Relaxed structures: Pm-3m NbIr3(100) on P6/mmm TiB2(0001)

5 cells of NbIr3(100) on 9 of TiB2(0001), with [011] along [1-100]; the film is strained by −0.9% and −4.7% in the plane and +2.1% along its normal. The learned potential PET-MAD placed the film on the substrate, for up to three pairs of terminations. DFT then relaxed up to 6 Å on each side of the interface, with the rest of the substrate held and the rest of the film rigid, and the same atoms of each slab alone.

The interface (72 B, 45 Ir, 15 Nb and 36 Ti atoms), relaxed in r2SCAN+rVV10:
168
Lattice="0 5.2419 0 -13.6189 -2.621 0 0 0 38.4" pbc="T T F"
B -12.109 -1.75 7.634
B -10.594 -0.876 7.634
B -7.567 -0.876 7.634
B -10.595 0.871 7.634
B -7.569 0.871 7.634
B -4.543 0.871 7.634
B -1.516 0.871 7.634
B -12.107 1.745 7.634
B -9.081 1.745 7.634
B -6.054 1.745 7.634
B -3.028 1.745 7.634
B -0.001 1.745 7.634
B -9.082 3.492 7.634
B -6.056 3.492 7.634
B -3.029 3.492 7.634
B -0.003 3.492 7.634
B -4.541 4.366 7.634
B -1.514 4.366 7.634
Ti -12.107 -0.002 9.13
Ti -9.081 -0.002 9.13
Ti -6.054 -0.002 9.13
Ti -3.028 -0.002 9.13
Ti -10.594 2.619 9.13
Ti -7.568 2.619 9.13
Ti -4.541 2.619 9.13
Ti -1.515 2.619 9.13
Ti -0.002 5.24 9.13
B -12.106 -1.748 10.768
B -10.593 -0.875 10.768
B -7.566 -0.875 10.768
B -10.593 0.873 10.768
B -7.566 0.873 10.768
B -4.54 0.873 10.768
B -1.514 0.873 10.768
B -12.106 1.746 10.768
B -9.079 1.746 10.768
B -6.053 1.746 10.768
B -3.027 1.746 10.768
B 0 1.746 10.768
B -9.08 3.494 10.768
B -6.053 3.494 10.768
B -3.027 3.494 10.768
B 0 3.494 10.768
B -4.54 4.367 10.768
B -1.513 4.367 10.768
Ti -12.106 0 12.369
Ti -9.079 0 12.369
Ti -6.053 0 12.369
Ti -3.026 0 12.369
Ti 0 0 12.369
Ti -10.592 2.621 12.369
Ti -7.566 2.621 12.369
Ti -4.54 2.621 12.369
Ti -1.513 2.621 12.369
B -12.106 -1.747 13.978
B -9.079 -1.747 13.978
B -10.592 -0.874 13.978
B -7.566 -0.874 13.978
B -4.54 -0.874 13.978
B -10.592 0.874 13.978
B -7.566 0.874 13.978
B -4.54 0.874 13.978
B -1.513 0.874 13.978
B -12.106 1.747 13.978
B -9.079 1.747 13.978
B -6.053 1.747 13.978
B -3.026 1.747 13.978
B 0 1.747 13.978
B -6.053 3.495 13.978
B -3.026 3.495 13.978
B 0 3.495 13.978
B -1.513 4.368 13.978
Ti -12.107 0 15.582
Ti -9.085 0 15.583
Ti -6.048 0 15.584
Ti -3.025 0 15.583
Ti -13.615 2.621 15.578
Ti -10.591 2.621 15.578
Ti -7.566 2.621 15.578
Ti -4.541 2.621 15.578
Ti -1.517 2.621 15.578
B -12.101 -1.749 17.198
B -10.599 -0.876 17.2
B -7.567 -0.878 17.205
B -10.599 0.877 17.199
B -7.567 0.878 17.205
B -4.534 0.876 17.2
B -1.505 0.874 17.203
B -12.101 1.749 17.198
B -3.03 1.749 17.198
B -0.008 1.748 17.202
B -9.079 1.752 17.201
B -6.053 1.752 17.202
B -9.079 3.49 17.202
B -6.053 3.49 17.201
B -3.03 3.493 17.198
B -0.008 3.495 17.202
B -4.534 4.365 17.199
B -1.505 4.368 17.202
Ti -12.151 0.002 18.779
Ti -9.104 -0.001 18.754
Ti -6.034 0.001 18.752
Ti -2.983 -0.002 18.773
Ti -13.554 2.621 18.801
Ti -10.564 2.621 18.847
Ti -7.563 2.621 18.828
Ti -4.565 2.621 18.85
Ti -1.577 2.62 18.804
Ir -11.617 -1.314 20.905
Ir -8.924 -1.319 20.907
Ir -11.615 1.313 20.907
Ir -8.924 1.319 20.903
Ir -6.166 1.318 20.905
Ir -3.475 1.314 20.904
Ir -0.735 1.311 20.92
Ir -6.166 3.923 20.902
Ir -3.477 3.928 20.906
Ir -0.735 3.931 20.915
Nb -13.018 -0.001 22.831
Nb -7.546 0 22.82
Nb -2.073 0.001 22.83
Ir -10.273 0.001 22.875
Ir -4.818 -0.001 22.874
Ir -12.972 2.619 22.895
Nb -10.257 2.622 22.86
Ir -7.544 2.621 22.907
Nb -4.832 2.62 22.86
Ir -2.118 2.622 22.897
Ir -11.627 -1.311 24.886
Ir -8.911 -1.308 24.884
Ir -11.626 1.31 24.887
Ir -8.911 1.309 24.882
Ir -6.179 1.308 24.884
Ir -3.464 1.31 24.886
Ir -0.736 1.31 24.88
Ir -6.179 3.932 24.883
Ir -3.465 3.932 24.887
Ir -0.736 3.931 24.879
Nb -12.992 0 26.835
Nb -7.544 0 26.835
Nb -2.096 0 26.835
Nb -10.268 2.621 26.835
Nb -4.82 2.621 26.835
Ir -10.27 0 26.872
Ir -4.822 0 26.872
Ir -12.994 2.621 26.872
Ir -7.546 2.621 26.872
Ir -2.099 2.621 26.872
Ir -11.63 -1.312 28.856
Ir -8.908 -1.312 28.855
Ir -11.632 1.309 28.855
Ir -8.906 1.309 28.856
Ir -6.184 1.309 28.855
Ir -3.459 1.309 28.856
Ir -0.737 1.309 28.855
Ir -6.182 3.93 28.856
Ir -3.46 3.93 28.855
Ir -0.735 3.93 28.856
Nb -12.99 0 30.843
Ir -10.269 -0.001 30.776
Nb -7.543 0 30.843
Ir -4.821 -0.001 30.776
Nb -2.095 0 30.843
Ir -12.992 2.62 30.776
Nb -10.266 2.621 30.843
Ir -7.545 2.62 30.776
Nb -4.819 2.621 30.843
Ir -2.097 2.62 30.776

The strained slab of Pm-3m NbIr3(100) alone (45 Ir and 15 Nb atoms), relaxed in r2SCAN+rVV10:
60
Lattice="0 5.2419 0 -13.6189 -2.621 0 0 0 23.04" pbc="T T F"
Ir -11.631 -1.309 6.579
Ir -8.907 -1.309 6.58
Ir -11.631 1.312 6.58
Ir -8.907 1.312 6.579
Ir -6.183 1.312 6.58
Ir -3.46 1.312 6.579
Ir -0.736 1.312 6.58
Ir -6.184 3.933 6.579
Ir -3.46 3.933 6.58
Ir -0.736 3.933 6.579
Nb -12.993 0.002 8.394
Nb -7.545 0.002 8.394
Nb -2.098 0.002 8.394
Nb -10.269 2.623 8.394
Nb -4.821 2.623 8.394
Ir -10.269 0.002 8.516
Ir -4.822 0.002 8.516
Ir -12.993 2.623 8.516
Ir -7.545 2.623 8.516
Ir -2.098 2.623 8.516
Ir -11.631 -1.309 10.474
Ir -8.907 -1.309 10.476
Ir -11.631 1.312 10.476
Ir -8.907 1.312 10.474
Ir -6.184 1.312 10.476
Ir -3.46 1.312 10.474
Ir -0.736 1.312 10.476
Ir -6.184 3.933 10.474
Ir -3.46 3.933 10.476
Ir -0.736 3.933 10.474
Nb -12.992 0.002 12.43
Nb -7.544 0.002 12.43
Nb -2.097 0.002 12.43
Nb -10.268 2.623 12.43
Nb -4.821 2.623 12.43
Ir -10.27 0.002 12.467
Ir -4.823 0.002 12.467
Ir -12.994 2.623 12.467
Ir -7.547 2.623 12.467
Ir -2.099 2.623 12.467
Ir -8.908 -1.31 14.45
Ir -11.632 1.311 14.45
Ir -6.184 1.311 14.45
Ir -0.737 1.311 14.45
Ir -3.461 3.932 14.45
Ir -11.63 -1.31 14.45
Ir -8.906 1.311 14.45
Ir -3.459 1.311 14.45
Ir -6.183 3.932 14.45
Ir -0.735 3.932 14.45
Nb -12.99 0.002 16.438
Ir -10.269 0.001 16.37
Nb -7.543 0.002 16.438
Ir -4.821 0.001 16.37
Nb -2.095 0.002 16.438
Ir -12.993 2.622 16.37
Nb -10.267 2.623 16.438
Ir -7.545 2.622 16.37
Nb -4.819 2.623 16.438
Ir -2.098 2.622 16.37

The interface (72 B, 45 Ir, 15 Nb and 36 Ti atoms), relaxed in r2SCAN+rVV10:
168
Lattice="0 5.2419 0 -13.6189 -2.621 0 0 0 38.4" pbc="T T F"
B -12.109 -1.75 7.581
B -10.594 -0.876 7.581
B -7.567 -0.876 7.581
B -10.595 0.871 7.581
B -7.569 0.871 7.581
B -4.543 0.871 7.581
B -1.516 0.871 7.581
B -12.107 1.745 7.581
B -9.081 1.745 7.581
B -6.054 1.745 7.581
B -3.028 1.745 7.581
B -0.001 1.745 7.581
B -9.082 3.492 7.581
B -6.056 3.492 7.581
B -3.029 3.492 7.581
B -0.003 3.492 7.581
B -4.541 4.366 7.581
B -1.514 4.366 7.581
Ti -12.107 -0.002 9.077
Ti -9.081 -0.002 9.077
Ti -6.054 -0.002 9.077
Ti -3.028 -0.002 9.077
Ti -10.594 2.619 9.077
Ti -7.568 2.619 9.077
Ti -4.541 2.619 9.077
Ti -1.515 2.619 9.077
Ti -0.002 5.24 9.077
B -12.106 -1.748 10.714
B -10.593 -0.875 10.714
B -7.566 -0.875 10.714
B -10.593 0.873 10.714
B -7.566 0.873 10.714
B -4.54 0.873 10.714
B -1.514 0.873 10.714
B -12.106 1.746 10.714
B -9.079 1.746 10.714
B -6.053 1.746 10.714
B -3.027 1.746 10.714
B 0 1.746 10.714
B -9.08 3.494 10.714
B -6.053 3.494 10.714
B -3.027 3.494 10.714
B 0 3.494 10.714
B -4.54 4.367 10.714
B -1.513 4.367 10.714
Ti -12.106 0 12.315
Ti -9.079 0 12.315
Ti -6.053 0 12.315
Ti -3.026 0 12.315
Ti 0 0 12.315
Ti -10.592 2.621 12.315
Ti -7.566 2.621 12.315
Ti -4.54 2.621 12.315
Ti -1.513 2.621 12.315
B -12.106 -1.747 13.925
B -9.079 -1.747 13.925
B -10.592 -0.874 13.925
B -7.566 -0.874 13.925
B -4.54 -0.874 13.925
B -10.592 0.874 13.925
B -7.566 0.874 13.925
B -4.54 0.874 13.925
B -1.513 0.874 13.925
B -12.106 1.747 13.925
B -9.079 1.747 13.925
B -6.053 1.747 13.925
B -3.026 1.747 13.925
B 0 1.747 13.925
B -6.053 3.495 13.925
B -3.026 3.495 13.925
B 0 3.495 13.925
B -1.513 4.368 13.925
Ti -13.617 -2.619 15.527
Ti -12.109 0.002 15.524
Ti -9.081 -0.001 15.527
Ti -6.053 0.001 15.533
Ti -3.026 -0.001 15.533
Ti -10.589 2.619 15.524
Ti -7.564 2.623 15.525
Ti -4.54 2.621 15.528
Ti -1.515 2.619 15.525
B -12.098 -1.746 17.145
B -10.6 -0.874 17.145
B -10.598 0.874 17.141
B -12.1 1.747 17.142
B -9.077 1.748 17.146
B -0.003 1.749 17.142
B -6.053 1.752 17.149
B -9.076 3.494 17.141
B -3.027 3.49 17.149
B -0.002 3.494 17.146
B -7.57 -0.873 17.154
B -4.543 -0.874 17.163
B -7.576 0.876 17.155
B -4.536 0.874 17.163
B -1.509 0.873 17.154
B -3.026 1.747 17.154
B -6.053 3.496 17.153
B -1.503 4.367 17.155
Ti -13.559 -2.57 18.719
Ti -9.139 -0.05 18.719
Ti -2.997 -0.067 18.72
Ti -12.15 0.033 18.722
Ti -6.084 0.067 18.72
Ti -10.547 2.587 18.722
Ti -7.543 2.639 18.731
Ti -4.539 2.621 18.736
Ti -1.535 2.603 18.731
Ir -8.614 -1.3 20.97
Ir -11.345 1.311 20.956
Ir -5.895 1.293 20.994
Ir -0.456 1.3 20.971
Ir -3.175 3.949 20.995
Nb -11.345 -1.31 21.072
Nb -8.602 1.343 21.08
Nb -3.186 1.366 21.094
Nb -5.884 3.877 21.094
Nb -0.468 3.898 21.08
Ir -12.704 -0.017 23.009
Ir -9.983 0.017 23.005
Ir -7.26 -0.011 23.004
Ir -4.535 0 23.013
Ir -1.81 0.011 23.004
Ir -12.706 2.604 23.005
Ir -9.985 2.638 23.008
Ir -7.261 2.611 23.034
Ir -4.535 2.621 23.04
Ir -1.809 2.631 23.034
Nb -11.344 -1.31 25.024
Ir -8.622 -1.306 25.007
Ir -11.345 1.311 25.003
Nb -8.623 1.309 25.027
Ir -5.898 1.304 25.014
Nb -3.171 1.309 25.033
Ir -0.448 1.307 25.008
Nb -5.899 3.934 25.032
Ir -3.173 3.938 25.015
Nb -0.447 3.933 25.027
Ir -12.706 0 26.993
Ir -9.983 0 26.994
Ir -7.259 0 26.993
Ir -4.536 0 26.994
Ir -1.811 0 26.993
Ir -12.707 2.621 26.994
Ir -9.982 2.621 26.993
Ir -7.26 2.621 26.994
Ir -4.535 2.621 26.993
Ir -1.812 2.621 26.994
Nb -11.342 -1.312 29.036
Ir -8.621 -1.311 28.989
Ir -11.345 1.31 28.989
Nb -8.619 1.309 29.036
Ir -5.897 1.31 28.989
Nb -3.171 1.309 29.036
Ir -0.45 1.31 28.989
Nb -5.895 3.93 29.036
Ir -3.174 3.931 28.989
Nb -0.447 3.93 29.036
Ir -12.704 -0.002 30.883
Ir -9.981 -0.001 30.882
Ir -7.256 -0.002 30.883
Ir -4.534 -0.001 30.882
Ir -1.808 -0.002 30.883
Ir -12.705 2.62 30.882
Ir -9.98 2.619 30.883
Ir -7.258 2.62 30.882
Ir -4.532 2.618 30.883
Ir -1.81 2.62 30.882

The strained slab of Pm-3m NbIr3(100) alone (45 Ir and 15 Nb atoms), relaxed in r2SCAN+rVV10:
60
Lattice="0 5.2419 0 -13.6189 -2.621 0 0 0 23.04" pbc="T T F"
Nb -11.346 -1.307 6.55
Nb -8.621 1.314 6.55
Nb -3.174 1.314 6.55
Nb -5.898 3.935 6.55
Nb -0.45 3.935 6.55
Ir -8.622 -1.307 6.672
Ir -11.345 1.314 6.672
Ir -5.897 1.314 6.672
Ir -0.45 1.314 6.672
Ir -3.174 3.935 6.672
Ir -12.707 0.004 8.58
Ir -9.983 0.004 8.575
Ir -7.26 0.004 8.58
Ir -4.536 0.004 8.575
Ir -1.812 0.004 8.58
Ir -12.707 2.625 8.575
Ir -9.983 2.625 8.58
Ir -7.259 2.625 8.575
Ir -4.536 2.625 8.58
Ir -1.812 2.625 8.575
Nb -11.345 -1.307 10.581
Ir -8.622 -1.307 10.567
Ir -11.345 1.314 10.567
Nb -8.622 1.314 10.581
Ir -5.898 1.314 10.567
Nb -3.174 1.314 10.581
Ir -0.45 1.314 10.567
Nb -5.898 3.935 10.581
Ir -3.174 3.935 10.567
Nb -0.45 3.935 10.581
Ir -12.707 0.004 12.547
Ir -9.984 0.004 12.548
Ir -7.259 0.004 12.547
Ir -4.537 0.004 12.548
Ir -1.812 0.004 12.547
Ir -12.708 2.625 12.548
Ir -9.983 2.625 12.547
Ir -7.26 2.625 12.548
Ir -4.535 2.625 12.547
Ir -1.813 2.625 12.548
Ir -8.622 -1.307 14.543
Ir -11.346 1.314 14.543
Ir -5.898 1.314 14.543
Ir -0.451 1.314 14.543
Ir -3.174 3.935 14.543
Nb -11.343 -1.308 14.59
Nb -8.619 1.313 14.59
Nb -3.172 1.313 14.59
Nb -5.896 3.934 14.59
Nb -0.448 3.934 14.59
Ir -12.704 0.001 16.436
Ir -9.982 0.002 16.436
Ir -7.257 0.001 16.436
Ir -4.535 0.002 16.436
Ir -1.809 0.001 16.436
Ir -12.706 2.623 16.436
Ir -9.981 2.622 16.436
Ir -7.258 2.623 16.436
Ir -4.533 2.622 16.436
Ir -1.811 2.623 16.436
